Relaxed structures from a DFT study of these cases:
- a 2-atom Au cluster on Cu(111)
- a single Au adatom on Cu(111)
- a 3-atom Au cluster on Cu(111)
- a 4-atom Au cluster on Cu(111)
- a 5-atom Au cluster on Cu(111)
- a 6-atom Au cluster on Cu(111)

They can include metastable forms and reference structures, such as a clean host or a free molecule. Learned potentials proposed many of the starting structures, and made any amorphous part.

A slab (Au6Cu64), relaxed in r2SCAN+rVV10 with the first 32 atoms held:
70
Lattice="10.0709 0 0 5.0354 8.7217 0 0 0 24.7" pbc="T T F"
Cu 1.259 0.727 2
Cu 3.777 0.727 2
Cu 6.294 0.727 2
Cu 8.812 0.727 2
Cu 2.518 2.907 2
Cu 5.035 2.907 2
Cu 7.553 2.907 2
Cu 10.071 2.907 2
Cu 3.777 5.088 2
Cu 6.294 5.088 2
Cu 8.812 5.088 2
Cu 11.33 5.088 2
Cu 5.035 7.268 2
Cu 7.553 7.268 2
Cu 10.071 7.268 2
Cu 12.589 7.268 2
Cu 2.518 1.454 4.056
Cu 5.035 1.454 4.056
Cu 7.553 1.454 4.056
Cu 10.071 1.454 4.056
Cu 3.777 3.634 4.056
Cu 6.294 3.634 4.056
Cu 8.812 3.634 4.056
Cu 11.33 3.634 4.056
Cu 5.035 5.814 4.056
Cu 7.553 5.814 4.056
Cu 10.071 5.814 4.056
Cu 12.589 5.814 4.056
Cu 6.294 7.995 4.056
Cu 8.812 7.995 4.056
Cu 11.33 7.995 4.056
Cu 13.848 7.995 4.056
Cu 0 0 6.075
Cu 5.034 0 6.075
Cu 3.78 2.183 6.074
Cu 6.301 2.18 6.087
Cu 8.803 2.181 6.087
Cu 11.324 2.183 6.074
Cu 2.517 4.359 6.075
Cu 5.039 4.367 6.088
Cu 7.552 4.36 6.136
Cu 10.066 4.367 6.087
Cu 6.29 6.534 6.087
Cu 8.814 6.534 6.087
Cu 11.346 6.551 6.12
Cu 13.829 6.551 6.121
Cu 7.552 8.716 6.074
Cu 12.588 8.701 6.121
Cu 1.277 0.737 8.101
Cu 3.757 0.737 8.101
Cu 6.247 0.698 8.098
Cu 8.858 0.698 8.097
Cu 2.517 2.886 8.101
Cu 4.984 2.878 8.105
Cu 7.553 2.87 8.143
Cu 10.12 2.878 8.105
Cu 3.728 5.062 8.098
Cu 6.261 5.106 8.143
Cu 8.844 5.106 8.142
Cu 11.377 5.062 8.097
Cu 5.033 7.323 8.098
Cu 7.552 7.326 8.105
Cu 10.072 7.322 8.097
Cu 12.588 7.268 8.463
Au 7.555 1.145 10.191
Au 4.769 5.969 10.191
Au 10.337 5.968 10.191
Au 6.121 3.534 10.298
Au 8.984 3.535 10.298
Au 7.553 6.013 10.298

A slab (Au6Cu64), relaxed in r2SCAN+rVV10 with the first 32 atoms held:
70
Lattice="10.0709 0 0 5.0354 8.7217 0 0 0 24.7" pbc="T T F"
Cu 1.259 0.727 2
Cu 3.777 0.727 2
Cu 6.294 0.727 2
Cu 8.812 0.727 2
Cu 2.518 2.907 2
Cu 5.035 2.907 2
Cu 7.553 2.907 2
Cu 10.071 2.907 2
Cu 3.777 5.088 2
Cu 6.294 5.088 2
Cu 8.812 5.088 2
Cu 11.33 5.088 2
Cu 5.035 7.268 2
Cu 7.553 7.268 2
Cu 10.071 7.268 2
Cu 12.589 7.268 2
Cu 2.518 1.454 4.056
Cu 5.035 1.454 4.056
Cu 7.553 1.454 4.056
Cu 10.071 1.454 4.056
Cu 3.777 3.634 4.056
Cu 6.294 3.634 4.056
Cu 8.812 3.634 4.056
Cu 11.33 3.634 4.056
Cu 5.035 5.814 4.056
Cu 7.553 5.814 4.056
Cu 10.071 5.814 4.056
Cu 12.589 5.814 4.056
Cu 6.294 7.995 4.056
Cu 8.812 7.995 4.056
Cu 11.33 7.995 4.056
Cu 13.848 7.995 4.056
Cu 2.521 0.012 6.079
Cu 10.07 0.028 6.096
Cu 1.277 2.169 6.09
Cu 3.796 2.171 6.099
Cu 6.298 2.181 6.101
Cu 8.805 2.187 6.093
Cu 2.538 4.353 6.09
Cu 5.029 4.354 6.08
Cu 7.561 4.368 6.098
Cu 10.082 4.356 6.065
Cu 8.812 6.533 6.097
Cu 11.322 6.546 6.092
Cu 13.824 6.531 6.096
Cu 6.275 6.554 6.051
Cu 10.073 8.72 6.1
Cu 12.595 8.72 6.147
Cu 6.267 5.137 8.04
Cu 7.501 7.272 8.04
Cu 2.548 2.892 8.12
Cu 7.526 2.889 8.134
Cu 10.154 2.859 8.074
Cu 11.415 5.044 8.074
Cu 8.862 5.061 8.124
Cu 4.922 7.336 8.062
Cu 10.077 7.304 8.133
Cu 1.272 0.703 8.197
Cu 6.28 0.738 8.167
Cu 3.775 0.753 8.157
Cu 8.8 0.777 8.197
Cu 5.015 2.9 8.159
Cu 3.806 5.092 8.197
Cu 12.542 7.259 8.198
Au 8.968 3.355 10.196
Au 6.204 3.861 10.211
Au 10.393 5.823 10.195
Au 6.058 6.686 10.154
Au 8.578 7.967 10.211
Au 8.045 5.534 11.588

A slab (Au6Cu64), relaxed in r2SCAN+rVV10 with the first 32 atoms held:
70
Lattice="10.0709 0 0 5.0354 8.7217 0 0 0 24.7" pbc="T T F"
Cu 1.259 0.727 2
Cu 3.777 0.727 2
Cu 6.294 0.727 2
Cu 8.812 0.727 2
Cu 2.518 2.907 2
Cu 5.035 2.907 2
Cu 7.553 2.907 2
Cu 10.071 2.907 2
Cu 3.777 5.088 2
Cu 6.294 5.088 2
Cu 8.812 5.088 2
Cu 11.33 5.088 2
Cu 5.035 7.268 2
Cu 7.553 7.268 2
Cu 10.071 7.268 2
Cu 12.589 7.268 2
Cu 2.518 1.454 4.056
Cu 5.035 1.454 4.056
Cu 7.553 1.454 4.056
Cu 10.071 1.454 4.056
Cu 3.777 3.634 4.056
Cu 6.294 3.634 4.056
Cu 8.812 3.634 4.056
Cu 11.33 3.634 4.056
Cu 5.035 5.814 4.056
Cu 7.553 5.814 4.056
Cu 10.071 5.814 4.056
Cu 12.589 5.814 4.056
Cu 6.294 7.995 4.056
Cu 8.812 7.995 4.056
Cu 11.33 7.995 4.056
Cu 13.848 7.995 4.056
Cu 7.567 8.707 6.049
Cu 0.003 0.005 6.077
Cu 5.06 0.003 6.079
Cu 7.565 0.029 6.099
Cu 1.282 2.191 6.096
Cu 3.782 2.19 6.097
Cu 6.305 2.19 6.102
Cu 8.827 2.189 6.096
Cu 2.533 4.379 6.065
Cu 5.049 4.358 6.091
Cu 7.571 4.374 6.142
Cu 10.089 4.359 6.093
Cu 6.288 6.535 6.093
Cu 8.849 6.534 6.094
Cu 3.794 6.57 6.091
Cu 11.344 6.568 6.09
Cu 1.298 0.687 8.038
Cu 3.764 0.685 8.04
Cu 5.078 2.907 8.14
Cu 10.049 2.895 8.127
Cu 2.527 2.969 8.123
Cu 3.8 5.188 8.075
Cu 11.347 5.186 8.079
Cu 7.571 7.146 8.058
Cu 12.603 7.306 8.118
Cu 6.322 0.72 8.162
Cu 8.802 0.717 8.152
Cu 7.565 2.895 8.161
Cu 6.283 5.062 8.184
Cu 8.863 5.058 8.197
Cu 5.068 7.299 8.197
Cu 10.071 7.295 8.195
Au 4.887 1.281 10.211
Au 10.22 1.258 10.205
Au 3.912 3.906 10.196
Au 11.144 3.906 10.196
Au 7.562 8.451 10.153
Au 2.504 2.016 11.593

A slab (Au6Cu64), relaxed in RPBE with the first 32 atoms held:
70
Lattice="10.3891 0 0 5.1946 8.9972 0 0 0 25.4805" pbc="T T F"
Cu 1.299 0.75 2.063
Cu 3.896 0.75 2.063
Cu 6.493 0.75 2.063
Cu 9.091 0.75 2.063
Cu 2.598 2.999 2.063
Cu 5.194 2.999 2.063
Cu 7.792 2.999 2.063
Cu 10.389 2.999 2.063
Cu 3.896 5.249 2.063
Cu 6.493 5.249 2.063
Cu 9.091 5.249 2.063
Cu 11.688 5.249 2.063
Cu 5.194 7.498 2.063
Cu 7.792 7.498 2.063
Cu 10.389 7.498 2.063
Cu 12.987 7.498 2.063
Cu 2.598 1.5 4.184
Cu 5.194 1.5 4.184
Cu 7.792 1.5 4.184
Cu 10.389 1.5 4.184
Cu 3.896 3.749 4.184
Cu 6.493 3.749 4.184
Cu 9.091 3.749 4.184
Cu 11.688 3.749 4.184
Cu 5.194 5.998 4.184
Cu 7.792 5.998 4.184
Cu 10.389 5.998 4.184
Cu 12.987 5.998 4.184
Cu 6.493 8.248 4.184
Cu 9.091 8.248 4.184
Cu 11.688 8.248 4.184
Cu 14.286 8.248 4.184
Cu 3.906 2.255 6.252
Cu 6.504 2.251 6.276
Cu 9.08 2.251 6.276
Cu 11.679 2.255 6.252
Cu 5.202 4.507 6.276
Cu 7.792 4.499 6.334
Cu 10.382 4.507 6.276
Cu 12.987 4.504 6.264
Cu 6.49 6.738 6.276
Cu 9.094 6.738 6.276
Cu 11.704 6.757 6.303
Cu 14.27 6.757 6.303
Cu 7.792 8.987 6.252
Cu 10.394 8.995 6.265
Cu 12.987 8.979 6.303
Cu 15.579 8.995 6.264
Cu 1.318 0.761 8.322
Cu 3.877 0.761 8.322
Cu 2.598 2.977 8.322
Cu 6.454 0.719 8.353
Cu 9.131 0.72 8.352
Cu 5.147 2.972 8.354
Cu 7.792 2.959 8.404
Cu 10.437 2.972 8.354
Cu 3.85 5.229 8.352
Cu 11.734 5.229 8.351
Cu 6.458 5.269 8.404
Cu 9.126 5.269 8.404
Cu 5.189 7.548 8.351
Cu 10.395 7.547 8.352
Cu 7.792 7.553 8.354
Cu 12.987 7.498 8.675
Au 7.793 1.213 10.51
Au 4.944 6.144 10.509
Au 10.639 6.142 10.509
Au 6.327 3.654 10.614
Au 9.256 3.654 10.614
Au 7.791 6.19 10.615

A slab (Au6Cu64), relaxed in PBEsol with the first 32 atoms held:
70
Lattice="10.08 0 0 5.04 8.7295 0 0 0 24.7222" pbc="T T F"
Cu 1.26 0.728 2.002
Cu 3.78 0.728 2.002
Cu 6.3 0.728 2.002
Cu 8.82 0.728 2.002
Cu 2.52 2.91 2.002
Cu 5.04 2.91 2.002
Cu 7.56 2.91 2.002
Cu 10.08 2.91 2.002
Cu 3.78 5.093 2.002
Cu 6.3 5.093 2.002
Cu 8.82 5.093 2.002
Cu 11.34 5.093 2.002
Cu 5.04 7.275 2.002
Cu 7.56 7.275 2.002
Cu 10.08 7.275 2.002
Cu 12.6 7.275 2.002
Cu 2.52 1.455 4.06
Cu 5.04 1.455 4.06
Cu 7.56 1.455 4.06
Cu 10.08 1.455 4.06
Cu 3.78 3.637 4.06
Cu 6.3 3.637 4.06
Cu 8.82 3.637 4.06
Cu 11.34 3.637 4.06
Cu 5.04 5.819 4.06
Cu 7.56 5.819 4.06
Cu 10.08 5.819 4.06
Cu 12.6 5.819 4.06
Cu 6.3 8.002 4.06
Cu 8.82 8.002 4.06
Cu 11.34 8.002 4.06
Cu 13.861 8.002 4.06
Cu 0 0 6.08
Cu 5.04 0 6.08
Cu 3.785 2.185 6.078
Cu 6.307 2.182 6.092
Cu 8.813 2.182 6.092
Cu 11.334 2.185 6.078
Cu 2.52 4.365 6.08
Cu 5.043 4.371 6.092
Cu 7.56 4.365 6.138
Cu 10.076 4.37 6.092
Cu 6.296 6.541 6.092
Cu 8.823 6.541 6.092
Cu 11.357 6.557 6.126
Cu 13.842 6.557 6.126
Cu 7.56 8.723 6.077
Cu 12.6 8.709 6.126
Cu 1.279 0.738 8.102
Cu 3.761 0.738 8.102
Cu 6.254 0.699 8.106
Cu 8.865 0.699 8.105
Cu 2.52 2.888 8.102
Cu 4.99 2.881 8.114
Cu 7.56 2.873 8.145
Cu 10.129 2.881 8.114
Cu 3.732 5.067 8.106
Cu 6.268 5.111 8.145
Cu 8.851 5.111 8.145
Cu 11.387 5.067 8.106
Cu 5.038 7.328 8.106
Cu 7.56 7.331 8.114
Cu 10.082 7.328 8.106
Cu 12.6 7.275 8.474
Au 7.561 1.172 10.192
Au 4.795 5.962 10.193
Au 10.325 5.96 10.192
Au 6.144 3.547 10.297
Au 8.976 3.547 10.298
Au 7.56 6 10.298

A slab (Au6Cu64), relaxed in RPBE with the first 32 atoms held:
70
Lattice="10.3891 0 0 5.1946 8.9972 0 0 0 25.4805" pbc="T T F"
Cu 1.299 0.75 2.063
Cu 3.896 0.75 2.063
Cu 6.493 0.75 2.063
Cu 9.091 0.75 2.063
Cu 2.598 2.999 2.063
Cu 5.194 2.999 2.063
Cu 7.792 2.999 2.063
Cu 10.389 2.999 2.063
Cu 3.896 5.249 2.063
Cu 6.493 5.249 2.063
Cu 9.091 5.249 2.063
Cu 11.688 5.249 2.063
Cu 5.194 7.498 2.063
Cu 7.792 7.498 2.063
Cu 10.389 7.498 2.063
Cu 12.987 7.498 2.063
Cu 2.598 1.5 4.184
Cu 5.194 1.5 4.184
Cu 7.792 1.5 4.184
Cu 10.389 1.5 4.184
Cu 3.896 3.749 4.184
Cu 6.493 3.749 4.184
Cu 9.091 3.749 4.184
Cu 11.688 3.749 4.184
Cu 5.194 5.998 4.184
Cu 7.792 5.998 4.184
Cu 10.389 5.998 4.184
Cu 12.987 5.998 4.184
Cu 6.493 8.248 4.184
Cu 9.091 8.248 4.184
Cu 11.688 8.248 4.184
Cu 14.286 8.248 4.184
Cu 6.479 6.756 6.241
Cu 2.601 0.011 6.261
Cu 7.792 0 6.309
Cu 10.388 0.017 6.278
Cu 1.307 2.24 6.277
Cu 3.917 2.237 6.289
Cu 6.497 2.256 6.286
Cu 9.081 2.26 6.278
Cu 2.609 4.496 6.277
Cu 5.188 4.49 6.261
Cu 7.799 4.505 6.287
Cu 10.401 4.492 6.253
Cu 9.089 6.739 6.287
Cu 14.27 6.741 6.278
Cu 11.673 6.751 6.278
Cu 10.386 8.991 6.286
Cu 2.62 2.986 8.349
Cu 10.454 2.951 8.342
Cu 11.762 5.216 8.342
Cu 6.458 5.29 8.292
Cu 7.738 7.508 8.292
Cu 5.099 7.553 8.329
Cu 1.307 0.733 8.416
Cu 3.892 0.769 8.414
Cu 6.48 0.758 8.386
Cu 9.076 0.782 8.404
Cu 5.176 2.993 8.414
Cu 7.768 2.974 8.397
Cu 3.914 5.25 8.416
Cu 9.142 5.219 8.363
Cu 10.399 7.531 8.397
Cu 12.952 7.495 8.404
Au 9.226 3.517 10.521
Au 6.408 3.978 10.527
Au 10.657 5.997 10.521
Au 6.299 6.86 10.471
Au 8.849 8.207 10.527
Au 8.282 5.715 12.017

A slab (Au6Cu64), relaxed in PBEsol with the first 32 atoms held:
70
Lattice="10.08 0 0 5.04 8.7295 0 0 0 24.7222" pbc="T T F"
Cu 1.26 0.728 2.002
Cu 3.78 0.728 2.002
Cu 6.3 0.728 2.002
Cu 8.82 0.728 2.002
Cu 2.52 2.91 2.002
Cu 5.04 2.91 2.002
Cu 7.56 2.91 2.002
Cu 10.08 2.91 2.002
Cu 3.78 5.093 2.002
Cu 6.3 5.093 2.002
Cu 8.82 5.093 2.002
Cu 11.34 5.093 2.002
Cu 5.04 7.275 2.002
Cu 7.56 7.275 2.002
Cu 10.08 7.275 2.002
Cu 12.6 7.275 2.002
Cu 2.52 1.455 4.06
Cu 5.04 1.455 4.06
Cu 7.56 1.455 4.06
Cu 10.08 1.455 4.06
Cu 3.78 3.637 4.06
Cu 6.3 3.637 4.06
Cu 8.82 3.637 4.06
Cu 11.34 3.637 4.06
Cu 5.04 5.819 4.06
Cu 7.56 5.819 4.06
Cu 10.08 5.819 4.06
Cu 12.6 5.819 4.06
Cu 6.3 8.002 4.06
Cu 8.82 8.002 4.06
Cu 11.34 8.002 4.06
Cu 13.861 8.002 4.06
Cu 2.523 0.013 6.082
Cu 10.078 0.025 6.098
Cu 1.275 2.171 6.097
Cu 3.799 2.171 6.109
Cu 6.302 2.184 6.105
Cu 8.813 2.189 6.098
Cu 2.537 4.357 6.097
Cu 5.03 4.355 6.082
Cu 7.567 4.369 6.099
Cu 10.09 4.358 6.073
Cu 8.819 6.538 6.099
Cu 11.33 6.549 6.098
Cu 13.837 6.536 6.098
Cu 6.279 6.559 6.05
Cu 10.079 8.726 6.105
Cu 12.603 8.728 6.141
Cu 6.27 5.139 8.035
Cu 7.504 7.277 8.034
Cu 2.547 2.893 8.121
Cu 7.532 2.886 8.141
Cu 10.157 2.861 8.091
Cu 11.42 5.049 8.09
Cu 8.861 5.067 8.128
Cu 4.929 7.338 8.069
Cu 10.086 7.309 8.141
Cu 1.27 0.7 8.203
Cu 3.775 0.747 8.175
Cu 6.283 0.736 8.162
Cu 8.804 0.77 8.187
Cu 5.021 2.904 8.174
Cu 3.809 5.096 8.202
Cu 12.554 7.265 8.187
Au 6.084 6.67 10.15
Au 8.958 3.402 10.201
Au 6.237 3.888 10.211
Au 10.352 5.815 10.201
Au 8.57 7.928 10.211
Au 8.033 5.545 11.632
